Relaxed structures from a DFT study of C on Si's site at the Frank partial of interstitial type in Si (Fd-3m)

They can include metastable forms and reference structures, such as a clean host or a free molecule. Learned potentials proposed many of the starting structures, and made any amorphous part.

The defect in the dipole's cell (CSi623, charge +2), relaxed in r2SCAN:
624
Lattice="20.0514 -20.3168 -0.0005 20.2121 20.3168 -0.0013 0 0 15.3992" pbc="T T T"
Si 25.358 -12.382 0.023
Si 18.639 -9.773 0.017
Si 14.114 -9.172 0.003
Si 20.889 -9.015 0.039
Si 14.134 -6.779 0.042
Si 25.558 6.784 0.041
Si 18.796 9.021 0.038
Si 25.578 9.176 0.001
Si 21.046 9.767 0.017
Si 14.334 12.406 0.021
Si 25.374 -10.035 0.06
Si 27.662 -9.502 0.102
Si 27.661 -7.114 0.118
Si 20.919 -6.661 0.079
Si 29.929 -6.525 0.129
Si 23.199 -5.968 0.1
Si 16.368 -5.902 0.067
Si 23.245 -3.591 0.139
Si 16.381 -3.521 0.118
Si 11.8 -2.819 0.12
Si 18.66 -2.739 0.128
Si 21.034 2.751 0.128
Si 27.904 2.827 0.113
Si 23.312 3.531 0.117
Si 16.45 3.605 0.14
Si 23.325 5.911 0.066
Si 16.492 5.981 0.1
Si 9.772 6.567 0.132
Si 18.771 6.669 0.079
Si 12.039 7.147 0.119
Si 12.034 9.533 0.102
Si 14.322 10.06 0.06
Si 29.95 -4.118 0.169
Si 25.533 -2.88 0.166
Si 18.71 -0.366 0.191
Si 20.986 0.378 0.191
Si 14.163 2.896 0.168
Si 9.756 4.165 0.178
Si 25.533 -0.461 0.275
Si 14.174 0.473 0.279
Si 11.912 -0.297 0.425
Si 27.797 0.314 0.413
Si 8.301 -1.345 1.47
Si 33.681 1.153 1.482
Si 31.392 1.351 1.474
Si 6.013 -1.138 1.596
Si 33.734 -1.105 1.646
Si 19.693 -19.144 1.725
Si 35.845 -1.94 1.722
Si 5.953 1.126 1.665
Si 3.844 1.96 1.74
Si 37.741 1.976 1.691
Si 22.086 18.349 1.728
Si 19.936 19.161 1.742
Si 17.546 -16.002 1.825
Si 19.745 -15.208 1.849
Si 13.091 -13.247 1.848
Si 6.384 -4.775 1.838
Si 8.503 -3.644 1.838
Si 31.19 3.644 1.843
Si 33.323 4.732 1.798
Si 19.933 15.21 1.849
Si 22.128 16.007 1.83
Si 24.115 -16.054 1.872
Si 26.439 -13.242 1.948
Si 19.746 -12.876 1.894
Si 15.26 -12.247 1.879
Si 21.982 -12.143 1.919
Si 15.272 -9.887 1.921
Si 10.806 -9.584 1.891
Si 17.498 -9.024 1.944
Si 10.857 -7.202 1.889
Si 33.331 -4.708 1.885
Si 35.631 -4.241 1.866
Si 6.362 4.745 1.902
Si 28.842 7.194 1.879
Si 22.193 9.027 1.945
Si 28.888 9.578 1.886
Si 24.421 9.883 1.923
Si 17.701 12.163 1.911
Si 24.43 12.24 1.885
Si 19.94 12.88 1.894
Si 26.613 13.214 1.864
Si 13.253 13.276 1.94
Si 28.738 -10.427 2.03
Si 22.006 -9.807 1.961
Si 24.283 -9.176 1.987
Si 30.999 -7.475 2.038
Si 24.306 -6.812 2.022
Si 17.518 -6.661 1.987
Si 26.588 -6.19 2.047
Si 12.978 -6.039 1.97
Si 19.779 -5.882 2.007
Si 12.967 -3.601 2.035
Si 19.813 -3.518 2.049
Si 15.227 -2.739 2.05
Si 24.47 2.749 2.046
Si 19.881 3.529 2.049
Si 26.731 3.608 2.029
Si 19.912 5.893 2.007
Si 26.717 6.043 1.968
Si 13.104 6.211 2.048
Si 22.175 6.666 1.987
Si 15.386 6.829 2.022
Si 8.694 7.505 2.042
Si 15.407 9.194 1.986
Si 17.682 9.824 1.957
Si 10.956 10.457 2.03
Si 26.627 -3.784 2.082
Si 28.906 -3.132 2.133
Si 22.102 -2.785 2.067
Si 22.131 -0.408 2.121
Si 17.57 0.421 2.124
Si 17.593 2.798 2.068
Si 10.789 3.158 2.138
Si 13.069 3.802 2.084
Si 15.303 -0.342 2.176
Si 24.4 0.354 2.172
Si 28.82 -0.697 2.421
Si 10.875 0.717 2.424
Si 8.821 -0.072 3.334
Si 30.871 0.086 3.338
Si 5.033 -1.929 3.541
Si 34.635 1.925 3.493
Si 32.542 -1.576 3.569
Si 2.877 -1.156 3.643
Si 36.788 1.168 3.635
Si 7.148 1.595 3.587
Si 20.722 -18.343 3.661
Si 36.841 -1.145 3.65
Si 2.817 1.159 3.655
Si 34.508 4.214 3.74
Si 18.928 18.349 3.672
Si 20.821 -16.001 3.771
Si 23.041 -15.261 3.798
Si 16.46 -15.236 3.759
Si 16.425 -12.913 3.804
Si 23.072 -12.944 3.842
Si 18.638 -12.103 3.824
Si 11.96 -10.256 3.809
Si 14.116 -9.178 3.849
Si 9.71 -6.552 3.804
Si 5.18 -4.22 3.752
Si 9.729 -4.158 3.788
Si 32.255 -3.864 3.816
Si 7.438 3.884 3.825
Si 29.962 4.16 3.786
Si 29.986 6.548 3.8
Si 32.13 7.688 3.782
Si 27.742 10.236 3.813
Si 21.05 12.107 3.823
Si 27.787 12.604 3.793
Si 23.262 12.917 3.804
Si 16.616 12.957 3.838
Si 23.222 15.239 3.761
Si 16.643 15.271 3.793
Si 18.863 16.007 3.77
Si 25.355 -12.386 3.873
Si 25.37 -10.04 3.91
Si 18.646 -9.761 3.867
Si 20.894 -9.009 3.889
Si 14.135 -6.783 3.89
Si 20.921 -6.657 3.929
Si 16.368 -5.904 3.916
Si 23.326 5.91 3.915
Si 18.771 6.671 3.927
Si 25.561 6.783 3.89
Si 18.795 9.023 3.886
Si 25.579 9.175 3.851
Si 21.045 9.767 3.866
Si 14.32 10.062 3.907
Si 14.332 12.409 3.867
Si 27.658 -9.51 3.952
Si 27.654 -7.124 3.969
Si 29.922 -6.542 3.979
Si 23.2 -5.966 3.95
Si 29.938 -4.14 4.025
Si 23.245 -3.59 3.99
Si 16.382 -3.522 3.967
Si 25.532 -2.879 4.017
Si 11.8 -2.82 3.97
Si 18.66 -2.739 3.978
Si 18.713 -0.366 4.04
Si 20.99 0.378 4.04
Si 21.036 2.751 3.977
Si 27.893 2.827 3.968
Si 14.163 2.896 4.018
Si 23.315 3.53 3.965
Si 16.45 3.605 3.99
Si 9.755 4.164 4.029
Si 16.491 5.982 3.95
Si 9.77 6.566 3.982
Si 12.039 7.146 3.969
Si 12.032 9.533 3.952
Si 25.523 -0.458 4.129
Si 14.174 0.473 4.128
Si 11.913 -0.298 4.274
Si 27.783 0.312 4.275
Si 8.297 -1.345 5.318
Si 31.385 1.35 5.327
Si 6.009 -1.138 5.444
Si 33.741 -1.107 5.499
Si 5.932 1.126 5.513
Si 33.671 1.158 5.451
Si 19.727 -19.145 5.598
Si 35.847 -1.948 5.579
Si 3.815 1.958 5.587
Si 37.79 1.981 5.573
Si 22.085 18.348 5.577
Si 19.935 19.16 5.592
Si 24.109 -16.058 5.721
Si 17.554 -15.995 5.681
Si 19.75 -15.204 5.702
Si 13.083 -13.222 5.715
Si 19.749 -12.872 5.746
Si 15.261 -12.239 5.734
Si 10.815 -9.6 5.738
Si 10.862 -7.213 5.736
Si 6.381 -4.776 5.687
Si 33.33 -4.727 5.746
Si 35.629 -4.249 5.715
Si 8.5 -3.643 5.686
Si 31.187 3.647 5.687
Si 33.309 4.767 5.68
Si 28.84 7.203 5.736
Si 28.888 9.581 5.74
Si 24.428 12.241 5.734
Si 19.94 12.88 5.744
Si 26.613 13.212 5.713
Si 19.935 15.21 5.7
Si 22.13 16.006 5.681
Si 26.435 -13.244 5.798
Si 21.984 -12.141 5.77
Si 15.272 -9.881 5.774
Si 22.007 -9.805 5.812
Si 24.283 -9.176 5.837
Si 17.499 -9.021 5.796
Si 17.518 -6.659 5.838
Si 12.979 -6.044 5.819
Si 6.357 4.744 5.752
Si 26.717 6.044 5.819
Si 22.175 6.666 5.836
Si 22.192 9.027 5.794
Si 15.405 9.197 5.836
Si 17.684 9.818 5.81
Si 24.42 9.884 5.772
Si 17.704 12.153 5.767
Si 13.254 13.262 5.795
Si 28.735 -10.43 5.881
Si 30.997 -7.48 5.89
Si 24.306 -6.812 5.873
Si 26.588 -6.191 5.898
Si 19.78 -5.881 5.857
Si 26.625 -3.784 5.934
Si 12.969 -3.604 5.884
Si 19.814 -3.517 5.899
Si 22.103 -2.784 5.918
Si 15.227 -2.741 5.899
Si 17.594 2.798 5.917
Si 24.467 2.75 5.899
Si 19.882 3.53 5.898
Si 26.726 3.608 5.883
Si 13.07 3.802 5.933
Si 19.912 5.895 5.856
Si 13.104 6.212 5.897
Si 15.386 6.831 5.872
Si 8.692 7.502 5.892
Si 10.955 10.452 5.881
Si 28.905 -3.138 5.986
Si 22.129 -0.408 5.975
Si 15.303 -0.343 6.025
Si 17.57 0.421 5.973
Si 24.398 0.355 6.029
Si 10.789 3.157 5.987
Si 28.82 -0.702 6.278
Si 10.876 0.717 6.273
Si 8.821 -0.071 7.179
Si 30.872 0.083 7.195
Si 5.032 -1.929 7.391
Si 32.547 -1.575 7.422
Si 7.146 1.596 7.425
Si 20.719 -18.344 7.543
Si 2.875 -1.156 7.494
Si 36.845 -1.144 7.503
Si 2.815 1.159 7.521
Si 36.787 1.17 7.492
Si 34.63 1.921 7.461
Si 18.931 18.349 7.523
Si 20.821 -16 7.625
Si 23.042 -15.26 7.65
Si 16.461 -15.234 7.614
Si 9.71 -6.553 7.649
Si 5.179 -4.22 7.602
Si 9.729 -4.159 7.633
Si 29.965 4.159 7.635
Si 34.508 4.218 7.602
Si 27.787 12.604 7.644
Si 23.222 15.239 7.613
Si 16.643 15.27 7.643
Si 18.863 16.007 7.62
Si 16.426 -12.912 7.657
Si 23.072 -12.944 7.693
Si 25.355 -12.385 7.724
Si 18.639 -12.102 7.676
Si 11.96 -10.255 7.671
Si 18.646 -9.76 7.718
Si 14.116 -9.177 7.704
Si 20.895 -9.007 7.74
Si 14.135 -6.783 7.742
Si 32.259 -3.863 7.67
Si 7.438 3.884 7.672
Si 29.988 6.547 7.653
Si 25.56 6.784 7.74
Si 32.13 7.691 7.653
Si 18.794 9.023 7.741
Si 25.579 9.176 7.7
Si 21.045 9.767 7.716
Si 27.742 10.236 7.667
Si 21.049 12.108 7.673
Si 14.332 12.409 7.725
Si 23.262 12.917 7.655
Si 16.616 12.956 7.69
Si 25.37 -10.039 7.761
Si 27.659 -9.508 7.803
Si 27.655 -7.122 7.82
Si 20.922 -6.655 7.78
Si 29.923 -6.539 7.831
Si 23.202 -5.964 7.801
Si 16.368 -5.904 7.767
Si 23.247 -3.588 7.841
Si 16.382 -3.522 7.818
Si 11.8 -2.821 7.818
Si 18.66 -2.739 7.828
Si 21.034 2.751 7.827
Si 27.896 2.828 7.817
Si 23.313 3.531 7.817
Si 16.45 3.605 7.839
Si 23.326 5.911 7.765
Si 16.491 5.982 7.8
Si 9.77 6.565 7.832
Si 18.771 6.671 7.779
Si 12.039 7.145 7.819
Si 12.033 9.532 7.803
Si 14.32 10.062 7.761
Si 29.942 -4.137 7.879
Si 25.535 -2.875 7.869
Si 18.71 -0.366 7.891
Si 20.985 0.379 7.891
Si 14.163 2.896 7.867
Si 9.755 4.163 7.878
Si 25.532 -0.454 7.984
Si 14.174 0.473 7.977
Si 11.913 -0.298 8.123
Si 27.8 0.315 8.137
Si 8.3 -1.345 9.165
Si 31.403 1.341 9.185
Si 6.012 -1.138 9.293
Si 35.855 -1.944 9.433
Si 33.747 -1.11 9.35
Si 5.952 1.126 9.36
Si 33.68 1.151 9.43
Si 3.842 1.961 9.433
Si 22.084 18.35 9.429
Si 19.933 19.162 9.446
Si 19.688 -19.143 9.471
Si 17.548 -15.997 9.537
Si 6.384 -4.775 9.535
Si 8.503 -3.643 9.534
Si 37.736 1.979 9.454
Si 31.191 3.636 9.531
Si 22.128 16.008 9.532
Si 24.115 -16.055 9.571
Si 19.747 -15.206 9.555
Si 13.09 -13.242 9.581
Si 26.439 -13.242 9.648
Si 19.747 -12.874 9.598
Si 15.261 -12.245 9.589
Si 21.983 -12.141 9.621
Si 15.273 -9.885 9.627
Si 10.807 -9.586 9.587
Si 17.498 -9.023 9.647
Si 10.857 -7.204 9.586
Si 33.332 -4.708 9.608
Si 35.634 -4.243 9.564
Si 6.362 4.745 9.601
Si 33.32 4.74 9.553
Si 28.843 7.193 9.592
Si 22.192 9.027 9.644
Si 28.889 9.576 9.593
Si 24.421 9.883 9.622
Si 17.701 12.163 9.624
Si 24.43 12.24 9.583
Si 19.94 12.88 9.595
Si 26.613 13.215 9.562
Si 19.933 15.211 9.551
Si 28.738 -10.427 9.732
Si 22.008 -9.804 9.662
Si 24.285 -9.172 9.688
Si 31 -7.476 9.741
Si 24.311 -6.807 9.723
Si 17.518 -6.66 9.689
Si 26.594 -6.182 9.748
Si 12.978 -6.039 9.669
Si 19.78 -5.882 9.708
Si 12.967 -3.601 9.734
Si 19.813 -3.517 9.749
Si 15.227 -2.739 9.749
Si 24.468 2.751 9.749
Si 19.881 3.529 9.748
Si 26.728 3.61 9.731
Si 19.912 5.893 9.706
Si 26.716 6.044 9.669
Si 13.104 6.211 9.748
Si 22.174 6.666 9.686
Si 15.386 6.829 9.722
Si 8.694 7.505 9.742
Si 15.407 9.194 9.687
Si 17.682 9.825 9.664
Si 10.957 10.455 9.731
Si 13.253 13.277 9.651
Si 26.636 -3.771 9.785
Si 28.92 -3.119 9.841
Si 22.101 -2.784 9.768
Si 22.126 -0.408 9.823
Si 17.569 0.421 9.823
Si 17.593 2.798 9.767
Si 10.789 3.157 9.837
Si 13.07 3.802 9.783
Si 15.302 -0.342 9.875
Si 24.392 0.357 9.876
Si 10.877 0.717 10.122
Si 28.864 -0.675 10.155
Si 8.824 -0.074 11.03
Si 30.934 0.122 11.096
Si 5.038 -1.93 11.24
Si 32.594 -1.539 11.306
Si 2.882 -1.158 11.342
Si 7.153 1.595 11.279
Si 20.754 -18.341 11.373
Si 36.858 -1.144 11.357
Si 2.841 1.157 11.359
Si 36.73 1.163 11.386
Si 18.939 18.345 11.378
Si 20.83 -15.999 11.473
Si 16.44 -15.273 11.473
Si 23.048 -15.256 11.498
Si 16.414 -12.94 11.51
Si 23.076 -12.941 11.542
Si 18.628 -12.116 11.527
Si 11.953 -10.243 11.514
Si 9.708 -6.55 11.5
Si 5.182 -4.221 11.451
Si 9.729 -4.156 11.484
Si 32.275 -3.828 11.54
Si 7.44 3.884 11.522
Si 29.987 4.127 11.496
Si 34.488 4.133 11.487
Si 29.989 6.527 11.511
Si 32.116 7.706 11.492
Si 27.74 10.24 11.514
Si 21.051 12.107 11.523
Si 27.786 12.607 11.493
Si 23.264 12.915 11.503
Si 16.612 12.975 11.548
Si 23.225 15.237 11.46
Si 16.634 15.296 11.508
Si 18.862 16.006 11.473
Si 25.358 -12.381 11.573
Si 25.374 -10.035 11.61
Si 18.641 -9.77 11.568
Si 14.114 -9.173 11.552
Si 20.891 -9.012 11.59
Si 14.134 -6.78 11.591
Si 20.92 -6.659 11.629
Si 16.367 -5.903 11.616
Si 34.514 1.8 11.568
Si 23.325 5.911 11.615
Si 16.492 5.981 11.65
Si 18.771 6.669 11.628
Si 25.558 6.784 11.589
Si 18.795 9.021 11.589
Si 25.578 9.176 11.55
Si 21.045 9.767 11.566
Si 14.322 10.06 11.609
Si 14.334 12.407 11.572
Si 27.662 -9.502 11.653
Si 27.662 -7.114 11.669
Si 29.93 -6.528 11.679
Si 23.201 -5.965 11.65
Si 29.956 -4.123 11.728
Si 23.247 -3.588 11.689
Si 16.381 -3.521 11.667
Si 25.534 -2.873 11.717
Si 11.8 -2.819 11.669
Si 18.659 -2.739 11.678
Si 18.71 -0.366 11.741
Si 20.986 0.378 11.741
Si 21.034 2.751 11.677
Si 27.896 2.834 11.668
Si 14.163 2.895 11.717
Si 23.312 3.531 11.667
Si 16.45 3.605 11.69
Si 9.757 4.165 11.728
Si 9.772 6.566 11.682
Si 12.04 7.147 11.669
Si 12.034 9.533 11.653
Si 25.523 -0.452 11.828
Si 14.174 0.473 11.828
Si 11.913 -0.298 11.974
Si 27.783 0.332 11.971
Si 8.3 -1.345 13.017
Si 6.012 -1.138 13.144
Si 31.782 1.355 13.083
Si 33.759 -0.821 13.201
Si 5.951 1.127 13.212
C 33.696 1.093 13.165
Si 19.76 -19.153 13.3
Si 35.807 -1.864 13.281
Si 3.84 1.961 13.285
Si 37.826 1.961 13.273
Si 22.098 18.342 13.278
Si 19.952 19.155 13.294
Si 24.116 -16.054 13.421
Si 17.568 -16.015 13.38
Si 19.757 -15.205 13.402
Si 13.084 -13.178 13.419
Si 19.75 -12.875 13.446
Si 15.266 -12.229 13.435
Si 10.807 -9.586 13.438
Si 10.857 -7.203 13.436
Si 6.384 -4.775 13.386
Si 33.33 -4.724 13.448
Si 35.603 -4.181 13.413
Si 8.502 -3.643 13.386
Si 31.263 3.63 13.379
Si 33.313 4.826 13.378
Si 28.836 7.2 13.434
Si 28.887 9.582 13.439
Si 24.429 12.241 13.434
Si 19.942 12.879 13.444
Si 26.613 13.215 13.413
Si 19.938 15.209 13.4
Si 22.134 16.002 13.381
Si 26.44 -13.242 13.497
Si 21.985 -12.14 13.47
Si 15.275 -9.874 13.474
Si 22.009 -9.804 13.511
Si 24.286 -9.171 13.537
Si 17.501 -9.019 13.495
Si 17.519 -6.657 13.537
Si 12.978 -6.039 13.519
Si 6.362 4.746 13.451
Si 26.713 6.045 13.519
Si 22.174 6.666 13.536
Si 22.192 9.028 13.494
Si 15.407 9.194 13.536
Si 17.683 9.821 13.51
Si 24.42 9.884 13.472
Si 17.704 12.157 13.468
Si 13.255 13.265 13.496
Si 28.739 -10.426 13.58
Si 31 -7.474 13.59
Si 24.312 -6.806 13.572
Si 26.594 -6.18 13.596
Si 19.78 -5.88 13.557
Si 26.637 -3.77 13.632
Si 12.967 -3.601 13.584
Si 19.813 -3.516 13.599
Si 22.101 -2.784 13.617
Si 15.227 -2.739 13.599
Si 17.593 2.798 13.617
Si 24.468 2.751 13.599
Si 19.881 3.529 13.598
Si 26.727 3.61 13.583
Si 13.07 3.802 13.633
Si 19.912 5.893 13.556
Si 13.105 6.211 13.597
Si 15.386 6.829 13.572
Si 8.695 7.506 13.592
Si 10.956 10.457 13.581
Si 28.917 -3.107 13.678
Si 22.127 -0.408 13.674
Si 15.302 -0.342 13.726
Si 17.569 0.421 13.673
Si 24.394 0.356 13.727
Si 10.789 3.157 13.687
Si 28.854 -0.658 13.944
Si 10.877 0.717 13.972
Si 34.519 1.788 14.801
Si 8.824 -0.074 14.882
Si 30.905 0.134 14.857
Si 5.038 -1.931 15.092
Si 32.567 -1.531 15.087
Si 36.725 1.165 15.137
Si 7.153 1.595 15.131
Si 20.758 -18.341 15.229
Si 2.883 -1.158 15.194
Si 36.863 -1.142 15.201
Si 2.844 1.157 15.216
Si 34.491 4.098 15.239
Si 18.942 18.344 15.22
Si 20.83 -15.999 15.323
Si 16.435 -15.282 15.298
Si 23.048 -15.256 15.349
Si 5.183 -4.221 15.302
Si 9.729 -4.156 15.335
Si 32.267 -3.825 15.346
Si 29.993 4.133 15.319
Si 29.989 6.531 15.341
Si 32.115 7.711 15.346
Si 27.786 12.607 15.343
Si 23.226 15.237 15.314
Si 16.632 15.297 15.329
Si 18.861 16.006 15.317
Si 16.411 -12.947 15.351
Si 23.076 -12.941 15.392
Si 18.626 -12.12 15.372
Si 11.953 -10.239 15.368
Si 9.709 -6.55 15.351
Si 7.44 3.885 15.373
Si 27.74 10.24 15.364
Si 21.051 12.107 15.373
Si 23.264 12.915 15.355
Si 16.612 12.976 15.381
